Relaxed point defects in Ba4Sb4Te11 (Pnnm)

Each is one defect in a periodic cell, named by the atoms that it adds and removes. Nearby atoms may have rearranged, and its site needn't be the most stable one. Unless it was free, the lattice is the bulk crystal's, which may come from another functional.

Te in place of one Ba atom (Ba15Sb16Te45, charge +2), relaxed in r2SCAN+rVV10:
76
Lattice="-9.6429 0 0 0 0 -9.7706 0 -29.6173 0" pbc="T T T"
Sb -0.216 -27.45 -9.756
Te -7.59 -25.787 -9.763
Te -2.773 -7.912 -9.761
Te -2.079 -3.823 -9.755
Te -3.79 -28.697 -9.658
Te -6.734 -21.815 -9.725
Sb -8.258 -19.475 -9.733
Te -3.313 -18.436 -9.733
Te -8.642 -15.762 -9.705
Te -7.638 -7.061 -9.686
Sb -6.223 -4.596 -9.654
Te -0.748 -13.551 -9.589
Sb -4.047 -12.92 -9.582
Te -6.388 -11.342 -9.5
Te -1.675 -26.172 -7.731
Te -4.708 -14.911 -7.684
Te -9.236 -9.833 -7.677
Te -8.038 -3.419 -7.665
Te -0.387 -20.003 -7.579
Te -8.499 -12.548 -7.393
Ba -6.354 -27.959 -7.292
Ba -8.953 -23.475 -7.326
Ba -1.363 -16.608 -7.271
Ba -5.466 -8.557 -7.296
Ba -0.759 -6.02 -7.303
Ba -3.33 -1.663 -7.259
Ba -4.14 -21.109 -7.241
Te -5.066 -24.569 -7.081
Te -4.48 -5.114 -7.1
Te -6.509 -18.296 -7.015
Te -3.071 -11.271 -6.984
Te -0.008 -0.047 -6.9
Te -0.694 -13.633 -5.36
Sb -4.375 -12.89 -5.149
Te -6.748 -11.334 -5.121
Sb -0.798 -27.684 -4.981
Sb -8.373 -19.494 -5.007
Sb -5.177 -16.905 -4.963
Te -8.138 -26.052 -4.946
Te -6.892 -21.846 -4.873
Te -2.751 -7.72 -4.864
Te -7.757 -7.129 -4.938
Sb -6.257 -4.71 -4.929
Te -5.847 -1.013 -4.89
Te -3.836 -28.608 -4.846
Sb -3.371 -24.908 -4.836
Te -1.891 -22.513 -4.813
Te -2.919 -18.583 -4.85
Te -1.542 -3.55 -4.754
Sb -8.901 -1.862 -4.768
Sb -1.387 -10.14 -4.709
Te -8.634 -15.721 -4.513
Te -6.688 -18.079 -2.901
Te -3.307 -11.312 -2.894
Te -0.04 -29.547 -2.836
Te -5.169 -24.508 -2.677
Te -4.6 -5.047 -2.654
Ba -6.355 -27.905 -2.478
Ba -8.939 -23.433 -2.389
Ba -4.179 -21.034 -2.436
Ba -5.53 -8.423 -2.446
Ba -0.692 -6.128 -2.414
Ba -3.337 -1.618 -2.438
Ba -1.556 -16.641 -2.299
Ba -7.943 -13.14 -2.329
Te -9.18 -9.708 -2.318
Te -0.272 -19.93 -2.223
Te -1.608 -26.149 -2.072
Te -4.698 -14.783 -1.979
Te -7.973 -3.457 -2.012
Sb -1.326 -10.298 -0.256
Sb -3.516 -25.028 -0.075
Sb -5.571 -16.764 -0.056
Te -5.879 -0.929 -0.067
Te -2.095 -22.608 -0.002
Sb -9.445 -2.154 -0.014

Te in place of one Ba atom (Ba15Sb16Te45, charge +4), loosely relaxed in r2SCAN+rVV10:
76
Lattice="-9.6429 0 0 0 0 -9.7706 0 -29.6173 0" pbc="T T T"
Te -7.917 -25.831 -9.757
Sb -3.994 -12.94 -9.755
Sb -1.475 -10.135 -9.756
Te -1.99 -22.676 -9.673
Sb -8.356 -19.343 -9.672
Sb -5.494 -16.748 -9.736
Te -6.272 -11.283 -9.709
Te -3.759 -28.567 -9.563
Te -6.752 -21.776 -9.586
Sb -6.034 -4.708 -9.578
Sb -9.384 -2.053 -9.533
Te -2.332 -26.644 -7.979
Te -4.736 -14.889 -7.713
Te -8.034 -3.548 -7.556
Te -0.271 -20.369 -7.511
Te -9.416 -9.808 -7.52
Ba -1.438 -16.47 -7.396
Ba -6.535 -27.955 -7.278
Ba -3.944 -20.965 -7.29
Ba -8.045 -13.159 -7.341
Ba -5.541 -8.707 -7.311
Ba -0.722 -6.332 -7.343
Ba -3.382 -1.866 -7.279
Te -5.304 -24.494 -7.203
Te -7.898 -22.933 -7.233
Te -0.17 -29.52 -6.956
Te -6.437 -18.339 -6.998
Te -4.464 -5.202 -6.979
Te -3.108 -11.538 -6.833
Sb -8.852 -1.872 -5.08
Te -8.17 -25.957 -4.977
Te -1.861 -22.686 -4.972
Sb -8.461 -19.173 -5.003
Te -0.997 -13.928 -5.047
Te -3.861 -28.559 -4.899
Te -6.913 -21.596 -4.898
Te -2.725 -18.568 -4.945
Te -6.853 -10.966 -4.863
Te -2.777 -7.871 -4.876
Te -7.776 -7.036 -4.865
Sb -6.289 -4.674 -4.884
Te -5.808 -0.989 -4.893
Sb -0.764 -27.655 -4.831
Sb -3.601 -24.839 -4.811
Sb -5.092 -17.053 -4.849
Te -8.529 -15.761 -4.775
Sb -4.623 -12.682 -4.77
Te -1.442 -3.558 -4.787
Sb -1.305 -10.261 -4.744
Te -9.52 -29.55 -2.88
Te -6.402 -18.684 -2.898
Te -5.343 -24.127 -2.722
Te -3.238 -11.324 -2.725
Te -4.58 -4.978 -2.601
Ba -6.319 -27.757 -2.501
Ba -5.546 -8.567 -2.477
Ba -3.18 -1.634 -2.497
Ba -9.049 -23.397 -2.375
Ba -3.643 -20.938 -2.444
Ba -1.493 -16.424 -2.432
Ba -8.092 -13.079 -2.397
Ba -0.752 -6.339 -2.449
Te -1.829 -26.001 -2.242
Te -0.232 -19.877 -2.234
Te -9.307 -9.731 -2.128
Te -4.826 -14.884 -2.029
Te -7.511 -2.871 -1.745
Sb -3.653 -24.841 -0.313
Sb -0.468 -27.516 -0.234
Te -5.993 -0.987 -0.205
Te -1.867 -3.835 -0.058
Te -3.179 -18.401 -0.015
Te -8.577 -15.872 -0.013
Te -0.935 -13.837 -0.014
Te -2.963 -7.741 -0.002
Te -7.62 -6.98 -0.01

Te in place of one Ba atom (Ba15Sb16Te45, charge -2), relaxed in r2SCAN+rVV10:
76
Lattice="-9.6429 0 0 0 0 -9.7706 0 -29.6173 0" pbc="T T T"
Te -2.051 -3.735 -9.75
Sb -5.55 -16.661 -9.673
Te -1.054 -13.936 -9.746
Te -3.045 -7.623 -9.737
Te -7.65 -6.934 -9.661
Sb -6.18 -4.562 -9.659
Sb -9.427 -2.074 -9.74
Te -3.814 -28.645 -9.622
Te -6.286 -11.265 -9.632
Te -4.34 -14.767 -7.947
Te -1.662 -26.125 -7.763
Te -0.234 -19.929 -7.688
Te -9.431 -9.624 -7.563
Te -8.099 -3.427 -7.641
Ba -8.904 -23.346 -7.379
Ba -6.398 -27.954 -7.312
Ba -4.018 -21.101 -7.288
Ba -1.216 -16.538 -7.314
Ba -0.798 -6.212 -7.337
Ba -3.358 -1.697 -7.26
Ba -5.607 -8.668 -7.231
Te -5.066 -24.589 -7.118
Te -6.315 -18.432 -7.105
Te -4.526 -5.082 -7.055
Te -3.275 -11.383 -6.894
Te -0.05 -0.018 -6.891
Te -6.736 -14.657 -6.316
Sb -4.894 -16.907 -5.188
Sb -1.308 -10.275 -5.059
Te -8.108 -26.036 -4.967
Te -2.622 -18.843 -4.988
Te -3.872 -28.555 -4.862
Sb -0.783 -27.654 -4.949
Te -1.908 -22.693 -4.873
Te -6.86 -21.811 -4.906
Sb -8.255 -19.352 -4.949
Te -1.312 -13.995 -4.87
Te -2.768 -7.829 -4.887
Te -7.802 -6.914 -4.882
Sb -6.286 -4.562 -4.906
Te -5.852 -0.994 -4.883
Sb -3.425 -25.053 -4.844
Sb -4.8 -12.582 -4.788
Te -1.598 -3.524 -4.773
Sb -8.923 -1.913 -4.793
Te -6.987 -10.849 -4.735
Te -8.805 -15.716 -4.415
Te -6.367 -18.098 -3.054
Te -0.02 -29.537 -2.854
Te -3.313 -10.978 -2.762
Te -5.17 -24.489 -2.694
Te -4.618 -4.998 -2.648
Ba -6.361 -27.865 -2.487
Ba -4.09 -20.953 -2.539
Ba -8.895 -23.325 -2.413
Ba -1.78 -16.523 -2.384
Ba -5.714 -8.514 -2.379
Ba -0.794 -6.236 -2.394
Ba -3.326 -1.61 -2.438
Te -0.162 -19.855 -2.299
Ba -8.266 -12.992 -2.238
Te -1.594 -26.1 -2.106
Te -5.011 -14.77 -2.147
Te -9.335 -9.604 -2.127
Te -8.048 -3.437 -1.996
Sb -3.948 -12.691 -0.492
Te -8.708 -15.946 -0.189
Sb -3.494 -24.967 -0.097
Te -2.026 -22.582 -0.059
Sb -8.083 -19.482 -0.068
Te -5.894 -0.885 -0.121
Sb -0.277 -27.478 -0.02
Te -7.658 -25.807 -0.006
Te -6.631 -21.925 -0.03
Te -3.305 -18.424 -0.02
Sb -1.522 -10.011 -0.021

Te in place of one Ba atom (Ba15Sb16Te45, charge +1, atomic moments summing to 0.6 μB), loosely relaxed in r2SCAN+rVV10:
76
Lattice="-9.6429 0 0 0 0 -9.7706 0 -29.6173 0" pbc="T T T"
Sb -0.237 -27.446 -9.764
Te -7.615 -25.777 -9.768
Sb -8.302 -19.468 -9.761
Te -7.564 -7.005 -9.767
Te -3.796 -28.69 -9.653
Te -6.754 -21.808 -9.747
Te -3.309 -18.423 -9.748
Sb -6.163 -4.563 -9.703
Sb -4.051 -12.883 -9.565
Te -0.66 -13.565 -9.474
Te -6.449 -11.361 -9.449
Te -1.684 -26.163 -7.736
Te -4.665 -14.915 -7.687
Te -8.045 -3.469 -7.685
Te -0.392 -20.008 -7.584
Te -9.236 -9.436 -7.566
Ba -6.361 -27.942 -7.299
Ba -8.96 -23.449 -7.337
Ba -4.153 -21.096 -7.269
Ba -1.332 -16.615 -7.31
Te -8.4 -12.691 -7.296
Ba -5.483 -8.584 -7.32
Ba -0.809 -6.072 -7.344
Ba -3.331 -1.682 -7.265
Te -5.084 -24.568 -7.094
Te -4.491 -5.101 -7.101
Te -6.53 -18.321 -7.033
Te -3.02 -11.298 -6.981
Te -0.017 -0.054 -6.908
Te -0.616 -13.695 -5.309
Te -6.724 -11.349 -5.064
Sb -0.798 -27.689 -4.989
Te -8.145 -26.044 -4.952
Sb -8.374 -19.486 -4.982
Sb -5.209 -16.922 -4.976
Sb -4.321 -12.832 -5.039
Te -3.842 -28.6 -4.853
Te -6.902 -21.859 -4.884
Te -2.926 -18.595 -4.906
Te -2.764 -7.758 -4.86
Te -7.758 -7.095 -4.935
Sb -6.253 -4.703 -4.912
Te -5.853 -1.005 -4.901
Sb -3.394 -24.919 -4.846
Te -1.912 -22.532 -4.83
Sb -1.288 -10.121 -4.764
Te -1.55 -3.545 -4.78
Sb -8.899 -1.882 -4.777
Te -8.646 -15.834 -4.406
Te -0.041 -29.549 -2.851
Te -6.61 -18.18 -2.895
Te -3.163 -11.356 -2.87
Te -5.178 -24.503 -2.679
Te -4.574 -5.086 -2.664
Ba -6.363 -27.891 -2.485
Ba -4.174 -21.016 -2.456
Ba -5.535 -8.558 -2.495
Ba -3.345 -1.632 -2.452
Ba -8.953 -23.401 -2.391
Ba -1.691 -16.598 -2.358
Ba -0.691 -6.169 -2.42
Te -0.309 -19.919 -2.256
Ba -8.001 -13.133 -2.31
Te -9.195 -9.687 -2.26
Te -1.615 -26.138 -2.083
Te -4.758 -14.762 -1.966
Te -7.988 -3.457 -2.032
Sb -3.525 -25.025 -0.083
Te -8.74 -15.882 -0.086
Te -2.869 -7.884 -0.066
Te -5.893 -0.908 -0.088
Te -2.103 -22.61 -0.009
Sb -5.57 -16.738 -0.001
Sb -1.221 -10.159 -0.014
Te -2.069 -3.805 -0.005
Sb -9.426 -2.152 -0.005

Te in place of one Ba atom (Ba15Sb16Te45, charge -1, atomic moments summing to 0.6 μB), relaxed in r2SCAN+rVV10:
76
Lattice="-9.6429 0 0 0 0 -9.7706 0 -29.6173 0" pbc="T T T"
Te -3.339 -18.454 -9.769
Te -3.068 -7.619 -9.761
Te -2.055 -3.745 -9.752
Sb -9.431 -2.081 -9.753
Sb -5.562 -16.659 -9.683
Te -1.045 -13.899 -9.693
Te -7.66 -6.955 -9.701
Sb -6.192 -4.571 -9.665
Te -3.813 -28.648 -9.637
Te -6.286 -11.226 -9.638
Te -4.395 -14.75 -7.945
Te -1.653 -26.118 -7.769
Te -0.217 -19.887 -7.674
Te -8.094 -3.431 -7.659
Te -9.466 -9.688 -7.614
Ba -8.909 -23.376 -7.376
Ba -0.793 -6.207 -7.358
Ba -6.394 -27.953 -7.314
Ba -4.02 -21.131 -7.284
Ba -1.29 -16.513 -7.284
Ba -5.587 -8.628 -7.259
Ba -3.352 -1.687 -7.266
Te -5.061 -24.585 -7.12
Te -6.278 -18.405 -7.076
Te -4.528 -5.077 -7.069
Te -3.257 -11.367 -6.915
Te -0.043 -0.016 -6.902
Te -6.771 -14.716 -6.239
Sb -4.834 -16.97 -5.109
Sb -1.296 -10.231 -5.073
Sb -0.778 -27.658 -4.959
Te -8.112 -26.026 -4.976
Sb -8.242 -19.35 -4.966
Te -3.865 -28.562 -4.863
Te -1.876 -22.692 -4.861
Te -6.856 -21.799 -4.921
Te -2.598 -18.854 -4.946
Te -2.779 -7.823 -4.901
Te -7.813 -6.928 -4.896
Sb -6.292 -4.569 -4.919
Te -5.851 -0.991 -4.891
Sb -3.419 -25.041 -4.847
Te -1.308 -14.006 -4.776
Sb -4.832 -12.489 -4.844
Te -7.031 -10.812 -4.78
Te -1.591 -3.525 -4.793
Sb -8.923 -1.902 -4.8
Te -8.823 -15.764 -4.409
Te -6.354 -18.125 -3.023
Te -0.03 -29.538 -2.861
Te -3.288 -11.102 -2.82
Te -5.169 -24.487 -2.698
Te -4.627 -5.016 -2.669
Ba -6.362 -27.869 -2.491
Ba -4.089 -21 -2.521
Ba -8.887 -23.346 -2.422
Ba -5.684 -8.501 -2.414
Ba -0.783 -6.203 -2.412
Ba -3.325 -1.613 -2.445
Te -0.122 -19.819 -2.279
Ba -1.78 -16.544 -2.312
Ba -8.266 -12.956 -2.222
Te -1.585 -26.093 -2.11
Te -5 -14.782 -2.14
Te -9.391 -9.61 -2.149
Te -8.035 -3.429 -2.006
Sb -3.981 -12.718 -0.445
Sb -3.477 -24.969 -0.1
Te -2.017 -22.568 -0.059
Te -8.695 -15.894 -0.105
Sb -1.586 -10.009 -0.051
Te -5.891 -0.891 -0.116
Sb -0.259 -27.464 -0.025
Te -7.642 -25.79 -0.012
Te -6.618 -21.913 -0.031
Sb -8.046 -19.482 -0.045

Te in place of one Sb atom (Ba16Sb15Te45, charge +1), relaxed in r2SCAN+rVV10:
76
Lattice="-9.6429 0 0 0 0 -9.7706 0 -29.6173 0" pbc="T T T"
Te -6.18 -4.623 -9.764
Sb -9.371 -2.112 -9.753
Te -6.699 -21.872 -9.732
Sb -8.183 -19.484 -9.723
Te -8.63 -15.797 -9.742
Sb -4.059 -12.903 -9.712
Te -6.339 -11.225 -9.713
Te -1.99 -3.776 -9.739
Te -3.776 -28.706 -9.626
Te -1.665 -26.22 -7.779
Te -4.821 -14.831 -7.745
Te -7.975 -3.476 -7.685
Te -0.339 -19.911 -7.577
Te -9.368 -9.668 -7.6
Ba -1.5 -16.515 -7.377
Ba -8.124 -13.132 -7.353
Ba -0.725 -6.221 -7.373
Ba -6.356 -27.945 -7.298
Ba -8.969 -23.414 -7.348
Ba -4.094 -21.042 -7.285
Ba -5.512 -8.647 -7.305
Ba -3.337 -1.709 -7.253
Te -5.03 -24.576 -7.109
Te -4.489 -5.127 -7.115
Te -6.405 -18.289 -6.984
Te -3.117 -11.339 -6.917
Te -0.069 -0.007 -6.937
Sb -8.313 -19.408 -4.965
Te -1.03 -13.872 -4.999
Te -3.834 -28.618 -4.858
Sb -0.774 -27.68 -4.893
Te -8.123 -26.053 -4.947
Te -1.882 -22.565 -4.857
Te -6.88 -21.824 -4.913
Te -2.769 -18.629 -4.894
Sb -5.035 -16.963 -4.902
Sb -4.545 -12.653 -4.884
Te -6.828 -11.001 -4.871
Te -2.779 -7.751 -4.899
Te -7.757 -7.038 -4.92
Sb -6.28 -4.655 -4.949
Sb -8.923 -1.893 -4.919
Te -5.835 -1.025 -4.875
Sb -3.359 -24.946 -4.841
Te -8.581 -15.713 -4.775
Sb -1.316 -10.158 -4.84
Te -1.546 -3.59 -4.794
Te -6.482 -18.244 -2.868
Te -9.6 -0.006 -2.869
Te -3.158 -11.309 -2.818
Te -5.16 -24.503 -2.702
Te -4.58 -5.069 -2.678
Ba -6.319 -27.883 -2.476
Ba -4.125 -20.996 -2.465
Ba -5.512 -8.625 -2.514
Ba -8.905 -23.34 -2.4
Ba -1.505 -16.461 -2.426
Ba -8.142 -13.09 -2.388
Ba -0.741 -6.239 -2.427
Ba -3.289 -1.637 -2.448
Te -0.221 -19.861 -2.207
Te -9.291 -9.641 -2.183
Te -1.578 -26.121 -2.132
Te -4.827 -14.752 -2.037
Te -7.993 -3.481 -2.032
Sb -0.215 -27.468 -0.064
Sb -3.503 -25.006 -0.077
Te -3.293 -18.364 -0.077
Sb -5.588 -16.717 -0.075
Te -5.859 -0.943 -0.092
Te -7.613 -25.781 0
Te -2.06 -22.608 -0.02
Te -1.009 -13.788 -0.017
Sb -1.438 -10.111 -0.038
Te -2.948 -7.728 -0.03
Te -7.587 -7.047 -0.005

Te in place of one Sb atom (Ba16Sb15Te45, charge -1), relaxed in r2SCAN+rVV10:
76
Lattice="-9.6429 0 0 0 0 -9.7706 0 -29.6173 0" pbc="T T T"
Te -2.101 -22.532 -9.759
Te -1.984 -3.772 -9.76
Te -6.741 -21.882 -9.729
Sb -8.198 -19.486 -9.716
Te -8.627 -15.825 -9.739
Sb -4.035 -12.888 -9.71
Te -6.33 -11.251 -9.71
Te -5.46 -5.07 -9.736
Sb -9.282 -2.176 -9.711
Te -3.86 -28.637 -9.616
Te -1.751 -26.126 -7.765
Te -4.798 -14.841 -7.751
Te -0.35 -19.905 -7.564
Te -9.324 -9.677 -7.579
Te -8.063 -3.454 -7.51
Ba -1.503 -16.529 -7.384
Ba -0.7 -6.157 -7.37
Ba -6.448 -27.976 -7.302
Ba -9 -23.452 -7.342
Ba -4.143 -21.08 -7.259
Ba -8.097 -13.135 -7.345
Ba -5.48 -8.61 -7.318
Ba -3.411 -1.707 -7.315
Te -5.178 -24.541 -7.089
Te -6.406 -18.297 -6.986
Te -0.109 -29.566 -6.943
Te -3.076 -11.356 -6.921
Te -4.505 -5.174 -6.936
Sb -8.336 -19.387 -4.965
Te -1.015 -13.895 -5.027
Sb -8.93 -1.995 -4.958
Te -3.85 -28.61 -4.89
Te -8.186 -26.042 -4.941
Te -1.948 -22.613 -4.856
Te -6.944 -21.81 -4.896
Te -2.782 -18.635 -4.89
Sb -5.045 -16.964 -4.898
Sb -4.488 -12.665 -4.872
Te -6.768 -11.015 -4.871
Te -2.686 -7.818 -4.888
Te -7.763 -7.089 -4.901
Sb -6.4 -4.629 -4.884
Te -1.639 -3.553 -4.891
Te -5.883 -1.002 -4.893
Sb -0.805 -27.75 -4.846
Sb -3.507 -24.98 -4.839
Sb -1.226 -10.191 -4.834
Te -8.568 -15.728 -4.74
Te -6.477 -18.258 -2.863
Te -0.004 -29.578 -2.822
Te -3.127 -11.316 -2.797
Te -4.512 -5.098 -2.826
Te -5.264 -24.474 -2.683
Ba -6.371 -27.904 -2.505
Ba -4.156 -21.055 -2.466
Ba -5.47 -8.571 -2.485
Ba -3.292 -1.627 -2.466
Ba -8.966 -23.395 -2.395
Ba -1.509 -16.466 -2.42
Ba -8.139 -13.059 -2.394
Ba -0.649 -6.084 -2.437
Te -0.231 -19.854 -2.208
Te -9.234 -9.621 -2.19
Te -1.714 -26.032 -2.087
Te -7.988 -3.333 -2.138
Te -4.812 -14.753 -2.039
Te -5.876 -0.946 -0.19
Sb -0.402 -27.515 -0.075
Te -3.296 -18.379 -0.078
Sb -5.58 -16.718 -0.083
Te -7.738 -25.872 -0.023
Sb -3.536 -24.96 -0.009
Te -0.972 -13.789 -0.017
Sb -1.362 -10.147 -0.044
Te -2.873 -7.779 -0.032
Te -7.486 -7.002 -0.003
